Relaxed structures from a DFT study of an adlayer of NO on Si-terminated C49-TiSi2(021) (axes a < c < b)

They can include metastable forms and reference structures, such as a clean host or a free molecule. Learned potentials proposed many of the starting structures, and made any amorphous part.

A slab (N10O10Si60Ti30), relaxed in rev-vdW-DF2 with the first 50 atoms held:
110
Lattice="11.7086 0 0 -1.6479 11.592 0 0 0 25" pbc="T T F"
Si 1.822 2.099 6
Si 10.859 4.418 6
Si 8.188 6.736 6
Si 5.517 9.055 6
Si 2.845 11.373 6
Si 8.806 2.053 6.371
Si 6.135 4.371 6.371
Si 3.464 6.689 6.371
Si 0.793 9.008 6.371
Si 9.83 11.326 6.371
Ti 7.108 0.096 7.026
Ti 4.437 2.414 7.026
Ti 1.766 4.732 7.026
Ti -0.906 7.051 7.026
Ti 8.132 9.369 7.026
Ti 11.299 2.226 7.299
Ti 8.627 4.544 7.299
Ti 5.956 6.863 7.299
Ti 3.285 9.181 7.299
Ti 0.614 11.499 7.299
Si 9.6 0.269 7.954
Si 6.929 2.587 7.954
Si 4.258 4.906 7.954
Si 1.586 7.224 7.954
Si -1.085 9.543 7.954
Si 4.876 0.222 8.325
Si 2.205 2.541 8.325
Si -0.466 4.859 8.325
Si 8.571 7.177 8.325
Si 5.9 9.496 8.325
Si 0.732 0.844 9.162
Si 9.77 3.162 9.162
Si 7.098 5.481 9.162
Si 4.427 7.799 9.162
Si 1.756 10.117 9.162
Si 7.717 0.797 9.533
Si 5.045 3.115 9.533
Si 2.374 5.434 9.533
Si -0.297 7.752 9.533
Si 8.74 10.07 9.533
Ti 3.347 1.158 10.188
Ti 0.676 3.477 10.188
Ti 9.713 5.795 10.188
Ti 7.042 8.114 10.188
Ti 4.371 10.432 10.188
Ti 10.209 0.97 10.46
Ti 7.538 3.289 10.46
Ti 4.866 5.607 10.46
Ti 2.195 7.926 10.46
Ti -0.476 10.244 10.46
Si 5.866 1.342 11.094
Si 3.172 3.678 11.121
Si 0.525 5.963 11.15
Si 9.521 8.307 11.149
Si 6.869 10.6 11.143
Si 7.46 5.912 11.429
Si 2.13 10.565 11.444
Si 1.097 1.269 11.45
Si 10.165 3.561 11.457
Si 4.814 8.27 11.513
Si 0.696 8.888 12.328
Si 5.987 4.264 12.389
Si 3.38 6.588 12.383
Si 8.797 1.863 12.458
Si 9.685 11.242 12.459
Si 4.954 11.13 12.649
Si 3.965 1.899 12.671
Si 10.3 6.468 12.701
Si 1.358 4.233 12.763
Si 7.545 8.799 12.76
Ti 8.578 4.512 13.171
Ti 0.587 11.448 13.208
Ti -0.214 2.333 13.333
Ti 5.978 6.82 13.331
Ti 3.159 9.211 13.322
Ti 6.493 2.021 13.637
Ti 1.093 6.709 13.711
Ti 10.19 8.954 13.732
Ti 3.798 4.442 13.785
Ti 7.345 11.179 13.828
Si 4.722 0.127 14.173
Si 8.346 6.873 14.243
Si 11.039 4.619 14.302
Si 5.614 9.391 14.305
Si 2.244 2.175 14.438
N 7.697 3.554 14.719
N -0.101 10.104 14.721
Si 6.313 4.676 14.845
N 2.528 7.918 14.813
Si 11.531 0.42 14.886
Si 9.604 2.167 14.924
Si 3.867 6.769 14.946
N 3.245 0.705 15.08
N 5.625 7.797 15.096
N 0.308 6.032 15.2
N 9.431 8.178 15.185
N 6.232 1.287 15.359
Si 1.541 9.994 15.382
N 9.874 0.516 15.545
N 3.403 4.225 15.626
O -1.041 10.796 15.703
O 7.287 11.06 15.743
O 8.441 2.958 15.844
O -0.532 5.218 15.926
O 8.703 7.253 15.89
O 1.98 8.546 16.089
O 4.816 7.359 16.23
O 1.541 11.417 16.311
O 6.208 1.021 16.522
O 3.196 4.128 16.786

A slab (N11O11Si60Ti30), relaxed in rev-vdW-DF2 with the first 50 atoms held:
112
Lattice="11.7086 0 0 -1.6479 11.592 0 0 0 25" pbc="T T F"
Si 1.822 2.099 6
Si 10.859 4.418 6
Si 8.188 6.736 6
Si 5.517 9.055 6
Si 2.845 11.373 6
Si 8.806 2.053 6.371
Si 6.135 4.371 6.371
Si 3.464 6.689 6.371
Si 0.793 9.008 6.371
Si 9.83 11.326 6.371
Ti 7.108 0.096 7.026
Ti 4.437 2.414 7.026
Ti 1.766 4.732 7.026
Ti -0.906 7.051 7.026
Ti 8.132 9.369 7.026
Ti 11.299 2.226 7.299
Ti 8.627 4.544 7.299
Ti 5.956 6.863 7.299
Ti 3.285 9.181 7.299
Ti 0.614 11.499 7.299
Si 9.6 0.269 7.954
Si 6.929 2.587 7.954
Si 4.258 4.906 7.954
Si 1.586 7.224 7.954
Si -1.085 9.543 7.954
Si 4.876 0.222 8.325
Si 2.205 2.541 8.325
Si -0.466 4.859 8.325
Si 8.571 7.177 8.325
Si 5.9 9.496 8.325
Si 0.732 0.844 9.162
Si 9.77 3.162 9.162
Si 7.098 5.481 9.162
Si 4.427 7.799 9.162
Si 1.756 10.117 9.162
Si 7.717 0.797 9.533
Si 5.045 3.115 9.533
Si 2.374 5.434 9.533
Si -0.297 7.752 9.533
Si 8.74 10.07 9.533
Ti 3.347 1.158 10.188
Ti 0.676 3.477 10.188
Ti 9.713 5.795 10.188
Ti 7.042 8.114 10.188
Ti 4.371 10.432 10.188
Ti 10.209 0.97 10.46
Ti 7.538 3.289 10.46
Ti 4.866 5.607 10.46
Ti 2.195 7.926 10.46
Ti -0.476 10.244 10.46
Si 3.154 3.661 11.052
Si 6.845 10.658 11.124
Si 5.819 1.395 11.245
Si 0.537 5.956 11.172
Si 9.588 8.334 11.244
Si 1.098 1.254 11.43
Si 10.136 3.642 11.457
Si 7.46 5.943 11.541
Si 4.821 8.249 11.462
Si 2.083 10.41 11.518
Si 8.643 2.007 12.292
Si 6.035 4.096 12.265
Si 9.739 11.024 12.343
Si 3.442 6.595 12.358
Si 3.839 1.888 12.623
Si 1.309 4.043 12.627
Si 0.426 8.732 12.69
Si 10.363 6.463 12.755
Si 7.728 8.959 12.754
Si 4.903 11.181 12.751
Ti 0.461 11.371 13.118
Ti 11.299 2.179 13.17
Ti 8.634 4.49 13.349
Ti 5.96 7.059 13.448
Ti 9.256 0.007 13.542
Ti 3.783 4.396 13.468
Ti 3.381 9.03 13.456
Ti 1.29 6.309 13.911
N 5.808 3.581 13.955
N 3.129 1.19 14.217
Ti 6.799 1.785 14.327
Si 11.018 4.441 14.26
Si 8.481 7.125 14.282
N 0.106 9.69 14.295
Si 6.095 9.884 14.317
N 10.682 1.029 14.729
Si 1.776 2.334 14.713
N 4.99 8.665 14.717
N 2.754 7.456 14.837
Ti 9.992 10.309 14.942
Si 4.293 0.043 14.979
N 8.298 3.226 15.044
Si 6.251 4.86 15.096
N 2.69 5.051 15.099
N -0.028 5.996 15.147
N 9.257 8.592 15.101
O 2.908 3.608 15.25
Si 1.595 9.479 15.225
Si 4.074 6.226 15.341
N 8.183 0.744 15.384
O 5.536 0.954 15.439
O 5.334 7.498 15.498
O 6.829 10.911 15.558
Si 9.441 1.926 15.651
O 10.72 5.261 15.792
O 8.528 7.658 15.921
O 1.994 8.085 16.047
Si 0.097 1.269 16.122
O 7.384 3.948 16.066
O 1.82 10.837 16.191
O -1.308 11.273 16.496
O 10.516 2.093 16.919

A slab (N11O11Si60Ti30), relaxed in rev-vdW-DF2 with the first 50 atoms held:
112
Lattice="11.7086 0 0 -1.6479 11.592 0 0 0 25" pbc="T T F"
Si 1.822 2.099 6
Si 10.859 4.418 6
Si 8.188 6.736 6
Si 5.517 9.055 6
Si 2.845 11.373 6
Si 8.806 2.053 6.371
Si 6.135 4.371 6.371
Si 3.464 6.689 6.371
Si 0.793 9.008 6.371
Si 9.83 11.326 6.371
Ti 7.108 0.096 7.026
Ti 4.437 2.414 7.026
Ti 1.766 4.732 7.026
Ti -0.906 7.051 7.026
Ti 8.132 9.369 7.026
Ti 11.299 2.226 7.299
Ti 8.627 4.544 7.299
Ti 5.956 6.863 7.299
Ti 3.285 9.181 7.299
Ti 0.614 11.499 7.299
Si 9.6 0.269 7.954
Si 6.929 2.587 7.954
Si 4.258 4.906 7.954
Si 1.586 7.224 7.954
Si -1.085 9.543 7.954
Si 4.876 0.222 8.325
Si 2.205 2.541 8.325
Si -0.466 4.859 8.325
Si 8.571 7.177 8.325
Si 5.9 9.496 8.325
Si 0.732 0.844 9.162
Si 9.77 3.162 9.162
Si 7.098 5.481 9.162
Si 4.427 7.799 9.162
Si 1.756 10.117 9.162
Si 7.717 0.797 9.533
Si 5.045 3.115 9.533
Si 2.374 5.434 9.533
Si -0.297 7.752 9.533
Si 8.74 10.07 9.533
Ti 3.347 1.158 10.188
Ti 0.676 3.477 10.188
Ti 9.713 5.795 10.188
Ti 7.042 8.114 10.188
Ti 4.371 10.432 10.188
Ti 10.209 0.97 10.46
Ti 7.538 3.289 10.46
Ti 4.866 5.607 10.46
Ti 2.195 7.926 10.46
Ti -0.476 10.244 10.46
Si 5.857 1.368 11.136
Si 9.544 8.29 11.109
Si 6.847 10.597 11.092
Si 3.182 3.678 11.178
Si 0.523 5.963 11.166
Si 2.128 10.54 11.442
Si 1.131 1.269 11.476
Si 10.165 3.569 11.479
Si 7.455 5.941 11.475
Si 4.766 8.256 11.511
Si 6.014 4.281 12.284
Si 0.678 8.852 12.342
Si 8.71 1.881 12.405
Si 3.371 6.541 12.424
Si 9.744 11.241 12.458
Si 3.94 1.821 12.669
Si 10.258 6.448 12.691
Si 7.641 8.733 12.658
Si 4.934 11.166 12.702
Si 1.377 4.226 12.797
Ti 8.564 4.495 13.248
Ti 3.135 9.198 13.322
Ti 0.653 11.369 13.265
Ti -0.226 2.309 13.374
Ti 5.817 6.768 13.359
Ti 7.406 11.151 13.617
Ti 10.117 8.889 13.706
Ti 6.377 2.296 13.78
Ti 1.085 6.707 13.755
Ti 3.947 4.184 13.969
Si 5.715 9.282 14.046
Si 11.002 4.599 14.315
Si 8.256 6.859 14.267
Si 4.869 0.143 14.46
Si 2.255 2.097 14.501
Si 9.399 2.074 14.769
N -0.281 10.11 14.753
Si 11.408 0.426 14.935
N 7.634 3.86 14.893
N 2.422 7.805 14.884
N 5.223 3.08 15.048
N 5.375 5.71 15.058
N 3.23 0.645 15.165
N 0.1 6.121 15.164
N 9.275 8.216 15.173
N 4.427 9.505 15.236
Si 4.133 7.722 15.265
N 9.685 0.434 15.43
Si 1.337 9.952 15.402
O 7.923 2.51 15.491
N 2.785 4.302 15.488
O 7.109 10.961 15.528
O -1.211 10.772 15.73
O 3.942 10.785 15.766
Si 6.158 4.289 15.942
O 10.94 5.354 15.888
O 8.426 7.429 15.901
O 1.764 8.511 16.107
O 4.644 6.452 16.185
O 1.356 11.37 16.345
O 2.249 4.439 16.524
O 6.386 4.412 17.453

A slab (N11O11Si60Ti30), relaxed in rev-vdW-DF2 with the first 50 atoms held:
112
Lattice="11.7086 0 0 -1.6479 11.592 0 0 0 25" pbc="T T F"
Si 1.822 2.099 6
Si 10.859 4.418 6
Si 8.188 6.736 6
Si 5.517 9.055 6
Si 2.845 11.373 6
Si 8.806 2.053 6.371
Si 6.135 4.371 6.371
Si 3.464 6.689 6.371
Si 0.793 9.008 6.371
Si 9.83 11.326 6.371
Ti 7.108 0.096 7.026
Ti 4.437 2.414 7.026
Ti 1.766 4.732 7.026
Ti -0.906 7.051 7.026
Ti 8.132 9.369 7.026
Ti 11.299 2.226 7.299
Ti 8.627 4.544 7.299
Ti 5.956 6.863 7.299
Ti 3.285 9.181 7.299
Ti 0.614 11.499 7.299
Si 9.6 0.269 7.954
Si 6.929 2.587 7.954
Si 4.258 4.906 7.954
Si 1.586 7.224 7.954
Si -1.085 9.543 7.954
Si 4.876 0.222 8.325
Si 2.205 2.541 8.325
Si -0.466 4.859 8.325
Si 8.571 7.177 8.325
Si 5.9 9.496 8.325
Si 0.732 0.844 9.162
Si 9.77 3.162 9.162
Si 7.098 5.481 9.162
Si 4.427 7.799 9.162
Si 1.756 10.117 9.162
Si 7.717 0.797 9.533
Si 5.045 3.115 9.533
Si 2.374 5.434 9.533
Si -0.297 7.752 9.533
Si 8.74 10.07 9.533
Ti 3.347 1.158 10.188
Ti 0.676 3.477 10.188
Ti 9.713 5.795 10.188
Ti 7.042 8.114 10.188
Ti 4.371 10.432 10.188
Ti 10.209 0.97 10.46
Ti 7.538 3.289 10.46
Ti 4.866 5.607 10.46
Ti 2.195 7.926 10.46
Ti -0.476 10.244 10.46
Si 5.833 1.38 11.147
Si 3.179 3.664 11.149
Si 9.544 8.286 11.133
Si 6.877 10.625 11.085
Si 0.515 5.932 11.15
Si 10.124 3.641 11.429
Si 1.178 1.269 11.473
Si 7.439 5.858 11.478
Si 4.775 8.233 11.548
Si 2.108 10.527 11.484
Si 8.639 1.954 12.218
Si 9.765 11.183 12.276
Si 0.637 8.867 12.373
Si 6.029 4.225 12.485
Si 3.386 6.504 12.467
Si 3.912 1.827 12.692
Si 1.311 4.086 12.748
Si 10.265 6.443 12.695
Si 5.005 11.202 12.653
Si 7.587 8.854 12.79
Ti 11.251 2.188 13.058
Ti 0.564 11.405 13.32
Ti 8.615 4.415 13.383
Ti 5.964 6.753 13.437
Ti 3.126 9.231 13.513
Ti 7.576 11.515 13.491
Ti 0.988 6.579 13.714
Ti 10.145 9.017 13.748
Ti 3.708 4.167 13.863
Ti 6.621 1.984 14.106
Si 4.649 0.158 14.234
Si 11.045 4.492 14.204
Si 8.365 6.944 14.232
Si 5.909 9.735 14.267
N 10.545 1.156 14.531
N 2.214 7.86 14.837
N 8.331 3.021 14.944
Si 3.56 6.758 14.872
N -0.413 10.346 14.903
Si 2.197 2.108 14.976
Si 6.408 4.824 14.981
N 4.56 9.007 14.987
N 5.404 3.372 15.065
N 0.33 5.755 15.2
N 9.554 8.11 15.206
N 3.236 0.626 15.257
N 8.026 0.649 15.258
O 6.777 10.817 15.335
O 4.945 7.567 15.402
Si 1.233 9.951 15.422
O 8.032 4.335 15.525
N 3.307 5.137 15.584
Si 9.356 1.724 15.66
Si 0.087 1.053 15.768
O 5.677 2.226 15.788
O -0.265 4.745 15.905
O 8.912 7.09 15.872
O -1.233 11.003 15.973
O 1.571 8.449 16.067
O 1.53 11.291 16.414
O 10.548 1.649 16.847
O 3.112 4.925 16.797

A slab (N11O11Si60Ti30), relaxed in rev-vdW-DF2 with the first 50 atoms held:
112
Lattice="11.7086 0 0 -1.6479 11.592 0 0 0 25" pbc="T T F"
Si 1.822 2.099 6
Si 10.859 4.418 6
Si 8.188 6.736 6
Si 5.517 9.055 6
Si 2.845 11.373 6
Si 8.806 2.053 6.371
Si 6.135 4.371 6.371
Si 3.464 6.689 6.371
Si 0.793 9.008 6.371
Si 9.83 11.326 6.371
Ti 7.108 0.096 7.026
Ti 4.437 2.414 7.026
Ti 1.766 4.732 7.026
Ti -0.906 7.051 7.026
Ti 8.132 9.369 7.026
Ti 11.299 2.226 7.299
Ti 8.627 4.544 7.299
Ti 5.956 6.863 7.299
Ti 3.285 9.181 7.299
Ti 0.614 11.499 7.299
Si 9.6 0.269 7.954
Si 6.929 2.587 7.954
Si 4.258 4.906 7.954
Si 1.586 7.224 7.954
Si -1.085 9.543 7.954
Si 4.876 0.222 8.325
Si 2.205 2.541 8.325
Si -0.466 4.859 8.325
Si 8.571 7.177 8.325
Si 5.9 9.496 8.325
Si 0.732 0.844 9.162
Si 9.77 3.162 9.162
Si 7.098 5.481 9.162
Si 4.427 7.799 9.162
Si 1.756 10.117 9.162
Si 7.717 0.797 9.533
Si 5.045 3.115 9.533
Si 2.374 5.434 9.533
Si -0.297 7.752 9.533
Si 8.74 10.07 9.533
Ti 3.347 1.158 10.188
Ti 0.676 3.477 10.188
Ti 9.713 5.795 10.188
Ti 7.042 8.114 10.188
Ti 4.371 10.432 10.188
Ti 10.209 0.97 10.46
Ti 7.538 3.289 10.46
Ti 4.866 5.607 10.46
Ti 2.195 7.926 10.46
Ti -0.476 10.244 10.46
Si 5.816 1.38 11.148
Si 9.539 8.289 11.129
Si 6.894 10.638 11.106
Si 3.173 3.673 11.18
Si 0.51 5.925 11.155
Si 10.138 3.614 11.437
Si 7.442 5.879 11.449
Si 1.146 1.3 11.473
Si 4.771 8.215 11.527
Si 2.119 10.528 11.492
Si 8.659 1.945 12.236
Si 0.661 8.838 12.333
Si 6 4.261 12.438
Si 3.356 6.467 12.401
Si 9.776 11.209 12.355
Si 4.996 11.178 12.637
Si 3.896 1.841 12.708
Si 10.242 6.45 12.688
Si 1.262 4.051 12.784
Si 7.571 8.888 12.821
Ti 11.185 2.142 13.142
Ti 8.571 4.44 13.316
Ti 0.551 11.421 13.278
Ti 5.941 6.756 13.377
Ti 3.149 9.131 13.482
Ti 7.571 11.565 13.611
Ti 0.965 6.58 13.711
Ti 10.169 8.956 13.722
Ti 6.549 1.989 13.98
Ti 3.601 4.244 13.999
Si 4.669 0.056 14.159
Si 10.992 4.487 14.213
Si 8.332 6.934 14.203
Si 5.868 9.756 14.284
N 8.255 3.049 14.76
Si 3.636 6.637 14.809
N 2.288 7.736 14.839
N -0.176 10.101 14.764
N 10.5 1.289 14.897
Si 6.353 4.841 14.93
N 5.358 3.388 14.989
N 4.577 8.925 15.002
N 7.95 0.722 15.096
Si 2.362 2.043 15.099
Si 0.387 0.776 15.236
N 0.21 5.833 15.182
N 9.487 8.125 15.19
N 3.326 0.505 15.256
O 7.958 4.365 15.398
O 4.982 7.508 15.372
Si 1.453 9.787 15.405
O 6.583 10.9 15.382
O 5.626 2.226 15.68
N 3.115 4.998 15.682
O -1.122 10.774 15.734
Si 9.12 1.86 15.868
O -0.457 4.884 15.899
O 8.797 7.145 15.856
O 1.743 8.308 16.123
O 1.603 11.161 16.387
O 2.776 5.161 16.849
O 9.337 2.214 17.342

A slab (N12O12Si60Ti30), relaxed in rev-vdW-DF2 with the first 50 atoms held:
114
Lattice="11.7086 0 0 -1.6479 11.592 0 0 0 25" pbc="T T F"
Si 1.822 2.099 6
Si 10.859 4.418 6
Si 8.188 6.736 6
Si 5.517 9.055 6
Si 2.845 11.373 6
Si 8.806 2.053 6.371
Si 6.135 4.371 6.371
Si 3.464 6.689 6.371
Si 0.793 9.008 6.371
Si 9.83 11.326 6.371
Ti 7.108 0.096 7.026
Ti 4.437 2.414 7.026
Ti 1.766 4.732 7.026
Ti -0.906 7.051 7.026
Ti 8.132 9.369 7.026
Ti 11.299 2.226 7.299
Ti 8.627 4.544 7.299
Ti 5.956 6.863 7.299
Ti 3.285 9.181 7.299
Ti 0.614 11.499 7.299
Si 9.6 0.269 7.954
Si 6.929 2.587 7.954
Si 4.258 4.906 7.954
Si 1.586 7.224 7.954
Si -1.085 9.543 7.954
Si 4.876 0.222 8.325
Si 2.205 2.541 8.325
Si -0.466 4.859 8.325
Si 8.571 7.177 8.325
Si 5.9 9.496 8.325
Si 0.732 0.844 9.162
Si 9.77 3.162 9.162
Si 7.098 5.481 9.162
Si 4.427 7.799 9.162
Si 1.756 10.117 9.162
Si 7.717 0.797 9.533
Si 5.045 3.115 9.533
Si 2.374 5.434 9.533
Si -0.297 7.752 9.533
Si 8.74 10.07 9.533
Ti 3.347 1.158 10.188
Ti 0.676 3.477 10.188
Ti 9.713 5.795 10.188
Ti 7.042 8.114 10.188
Ti 4.371 10.432 10.188
Ti 10.209 0.97 10.46
Ti 7.538 3.289 10.46
Ti 4.866 5.607 10.46
Ti 2.195 7.926 10.46
Ti -0.476 10.244 10.46
Si 6.888 10.646 11.123
Si 5.806 1.377 11.174
Si 3.21 3.676 11.161
Si 0.525 5.889 11.155
Si 9.579 8.312 11.167
Si 1.069 1.252 11.415
Si 4.766 8.16 11.45
Si 10.139 3.591 11.462
Si 7.416 5.894 11.48
Si 2.076 10.488 11.526
Si 8.624 1.958 12.247
Si 5.946 4.216 12.344
Si 9.679 11.093 12.305
Si 3.411 6.367 12.448
Si 0.405 8.813 12.445
Si 4.946 11.144 12.633
Si 1.286 3.988 12.724
Si 3.863 1.855 12.768
Si 10.286 6.502 12.754
Si 7.722 8.965 12.869
Ti 11.205 2.054 13.268
Ti 8.537 4.447 13.318
Ti 0.409 11.48 13.299
Ti 3.344 9.027 13.397
Ti 5.879 6.977 13.455
Ti 9.174 0.057 13.661
Ti 1.059 6.49 13.664
Ti 6.406 1.96 13.952
N 0.207 9.539 14.122
Si 10.986 4.468 14.163
Si 2.94 11.532 14.185
N 1.023 1.246 14.339
Si 8.365 6.988 14.285
Si 5.963 9.805 14.259
Ti 3.248 3.971 14.594
Ti 9.875 9.444 14.601
N 8.09 3.097 14.726
N 2.419 7.638 14.743
N 4.873 8.586 14.674
Si 6.137 4.798 14.755
Si 3.686 6.41 14.944
N 10.282 1.401 15.039
N 7.76 0.748 15.074
N 5.136 3.387 15.131
N 0.339 5.706 15.155
N 3.235 0.273 15.317
O 7.728 4.418 15.318
Si 1.564 9.512 15.257
Si 2.229 1.779 15.511
O 5.043 7.415 15.494
N 9.459 7.972 15.509
O 6.388 10.948 15.469
Si 0.003 0.751 15.72
O 5.559 2.213 15.7
O -0.431 4.824 15.848
Si 8.847 1.922 15.91
O 8.833 6.816 15.945
O 9.86 10.741 15.904
O 1.82 8.12 16.099
N 2.43 3.991 16.265
O 1.384 10.801 16.308
O 1.114 1.45 16.748
O 1.962 4.112 17.342
O 8.93 2.248 17.405

A slab (N12O12Si60Ti30), relaxed in rev-vdW-DF2 with the first 50 atoms held:
114
Lattice="11.7086 0 0 -1.6479 11.592 0 0 0 25" pbc="T T F"
Si 1.822 2.099 6
Si 10.859 4.418 6
Si 8.188 6.736 6
Si 5.517 9.055 6
Si 2.845 11.373 6
Si 8.806 2.053 6.371
Si 6.135 4.371 6.371
Si 3.464 6.689 6.371
Si 0.793 9.008 6.371
Si 9.83 11.326 6.371
Ti 7.108 0.096 7.026
Ti 4.437 2.414 7.026
Ti 1.766 4.732 7.026
Ti -0.906 7.051 7.026
Ti 8.132 9.369 7.026
Ti 11.299 2.226 7.299
Ti 8.627 4.544 7.299
Ti 5.956 6.863 7.299
Ti 3.285 9.181 7.299
Ti 0.614 11.499 7.299
Si 9.6 0.269 7.954
Si 6.929 2.587 7.954
Si 4.258 4.906 7.954
Si 1.586 7.224 7.954
Si -1.085 9.543 7.954
Si 4.876 0.222 8.325
Si 2.205 2.541 8.325
Si -0.466 4.859 8.325
Si 8.571 7.177 8.325
Si 5.9 9.496 8.325
Si 0.732 0.844 9.162
Si 9.77 3.162 9.162
Si 7.098 5.481 9.162
Si 4.427 7.799 9.162
Si 1.756 10.117 9.162
Si 7.717 0.797 9.533
Si 5.045 3.115 9.533
Si 2.374 5.434 9.533
Si -0.297 7.752 9.533
Si 8.74 10.07 9.533
Ti 3.347 1.158 10.188
Ti 0.676 3.477 10.188
Ti 9.713 5.795 10.188
Ti 7.042 8.114 10.188
Ti 4.371 10.432 10.188
Ti 10.209 0.97 10.46
Ti 7.538 3.289 10.46
Ti 4.866 5.607 10.46
Ti 2.195 7.926 10.46
Ti -0.476 10.244 10.46
Si 9.549 8.343 10.934
Si 3.172 3.679 11.139
Si 0.527 5.92 11.1
Si 6.89 10.636 11.11
Si 5.807 1.336 11.196
Si 1 1.27 11.471
Si 7.409 5.886 11.539
Si 4.79 8.148 11.475
Si 10.173 3.627 11.568
Si 2.043 10.449 11.554
Si 8.661 1.907 12.284
Si 9.684 10.967 12.336
Si 5.832 4.206 12.362
Si 3.423 6.344 12.404
Si 0.319 8.781 12.506
Si 4.957 10.991 12.611
Si 3.754 1.817 12.721
Si 1.332 4.053 12.683
Si 10.238 6.741 12.743
Si 7.822 8.808 12.781
Ti 8.365 4.241 13.236
Ti 0.325 11.441 13.323
Ti 3.321 8.952 13.412
Ti 1.098 6.54 13.516
Ti 5.864 6.885 13.549
Ti 11.161 2.17 13.555
N 9.142 7.86 13.633
Ti 7.656 11.486 13.643
Ti 6.073 2.1 13.879
N -0.636 6.05 14.147
Si 2.873 11.434 14.067
N 0.052 9.492 14.216
Si 6.058 9.732 14.313
N 1.004 1.175 14.44
N 7.688 0.778 14.505
Ti 3.417 3.978 14.477
Si 10.344 4.605 14.709
N 4.881 8.565 14.72
N 2.388 7.532 14.769
Si 8.535 2.329 14.898
Si 6.447 4.699 14.916
Si 3.716 6.386 14.91
Si 8.175 7.089 14.953
Ti 9.796 9.358 15.033
N 10.289 1.087 15.244
O -0.312 3.497 15.157
N 8.797 5.401 15.239
Si 1.505 9.463 15.226
N 3.276 0.229 15.291
N 5.263 3.436 15.295
O 6.189 11.15 15.37
Si 2.314 1.815 15.494
O 5.007 7.393 15.573
O 5.738 2.2 15.775
Si 0.159 0.691 15.906
N 2.356 4.646 15.864
O 7.743 4.789 16.1
O 1.733 8.041 16.064
O 8.756 8.191 16.067
O 9.423 1.818 16.226
O 10.096 10.698 16.242
O 1.432 10.763 16.288
O 1.272 1.501 16.832
O 1.693 4.973 16.793

A slab (N12O12Si60Ti30), relaxed in rev-vdW-DF2 with the first 50 atoms held:
114
Lattice="11.7086 0 0 -1.6479 11.592 0 0 0 25" pbc="T T F"
Si 1.822 2.099 6
Si 10.859 4.418 6
Si 8.188 6.736 6
Si 5.517 9.055 6
Si 2.845 11.373 6
Si 8.806 2.053 6.371
Si 6.135 4.371 6.371
Si 3.464 6.689 6.371
Si 0.793 9.008 6.371
Si 9.83 11.326 6.371
Ti 7.108 0.096 7.026
Ti 4.437 2.414 7.026
Ti 1.766 4.732 7.026
Ti -0.906 7.051 7.026
Ti 8.132 9.369 7.026
Ti 11.299 2.226 7.299
Ti 8.627 4.544 7.299
Ti 5.956 6.863 7.299
Ti 3.285 9.181 7.299
Ti 0.614 11.499 7.299
Si 9.6 0.269 7.954
Si 6.929 2.587 7.954
Si 4.258 4.906 7.954
Si 1.586 7.224 7.954
Si -1.085 9.543 7.954
Si 4.876 0.222 8.325
Si 2.205 2.541 8.325
Si -0.466 4.859 8.325
Si 8.571 7.177 8.325
Si 5.9 9.496 8.325
Si 0.732 0.844 9.162
Si 9.77 3.162 9.162
Si 7.098 5.481 9.162
Si 4.427 7.799 9.162
Si 1.756 10.117 9.162
Si 7.717 0.797 9.533
Si 5.045 3.115 9.533
Si 2.374 5.434 9.533
Si -0.297 7.752 9.533
Si 8.74 10.07 9.533
Ti 3.347 1.158 10.188
Ti 0.676 3.477 10.188
Ti 9.713 5.795 10.188
Ti 7.042 8.114 10.188
Ti 4.371 10.432 10.188
Ti 10.209 0.97 10.46
Ti 7.538 3.289 10.46
Ti 4.866 5.607 10.46
Ti 2.195 7.926 10.46
Ti -0.476 10.244 10.46
Si 9.578 8.323 11.02
Si 5.743 1.339 11.124
Si 3.179 3.705 11.122
Si 0.507 5.918 11.121
Si 6.902 10.573 11.12
Si 7.371 5.863 11.449
Si 4.774 8.121 11.43
Si 1.062 1.325 11.496
Si 10.175 3.606 11.544
Si 2.149 10.498 11.538
Si 3.367 6.29 12.299
Si 0.54 8.797 12.327
Si 9.681 11.155 12.291
Si 5.747 4.253 12.379
Si 8.627 1.914 12.458
Si 3.771 1.851 12.743
Si 4.868 11.099 12.659
Si 7.781 8.668 12.802
Si 1.6 4.1 12.883
Si 10.068 6.363 12.884
Ti 8.282 4.364 13.171
Ti 5.858 6.792 13.295
Ti 0.478 11.423 13.293
N 7.622 0.704 13.404
Ti 1.046 6.619 13.503
Ti 3.594 8.863 13.528
Ti 11.153 2.209 13.634
Ti 6.145 2.114 13.663
N 9.14 7.697 13.775
Ti 7.558 11.257 13.837
Ti 10.143 9.417 14.036
N 0.434 9.428 14.061
Si 2.967 11.448 14.249
N -0.546 6.067 14.31
N 5.12 8.463 14.448
N 0.896 0.989 14.463
Si 3.681 5.809 14.648
N 2.582 7.224 14.745
Si 10.151 4.757 14.87
Si 8.29 2.784 15.021
Ti 3.646 3.303 14.973
Si 8.204 6.846 15.008
Si 6.604 9.005 14.991
N 10.173 1.032 15.105
O 11.17 3.496 15.083
Si 6.612 4.825 15.126
O 5.291 5.925 15.258
Si 1.741 9.281 15.264
N 5.713 3.301 15.424
O 6.773 10.543 15.414
N 3.244 0.05 15.455
O 9.798 10.276 15.638
Si 2.093 1.449 15.715
O 6.692 2.258 15.707
Si 11.634 0.311 15.755
O 9.125 1.615 15.893
N 9.049 5.677 16.03
O 1.887 7.778 15.998
O 7.5 8.01 15.957
N 2.706 4.252 16.266
O 1.402 10.493 16.361
O 7.766 4.996 16.461
O 0.957 0.919 16.902
O 2.068 4.803 17.107
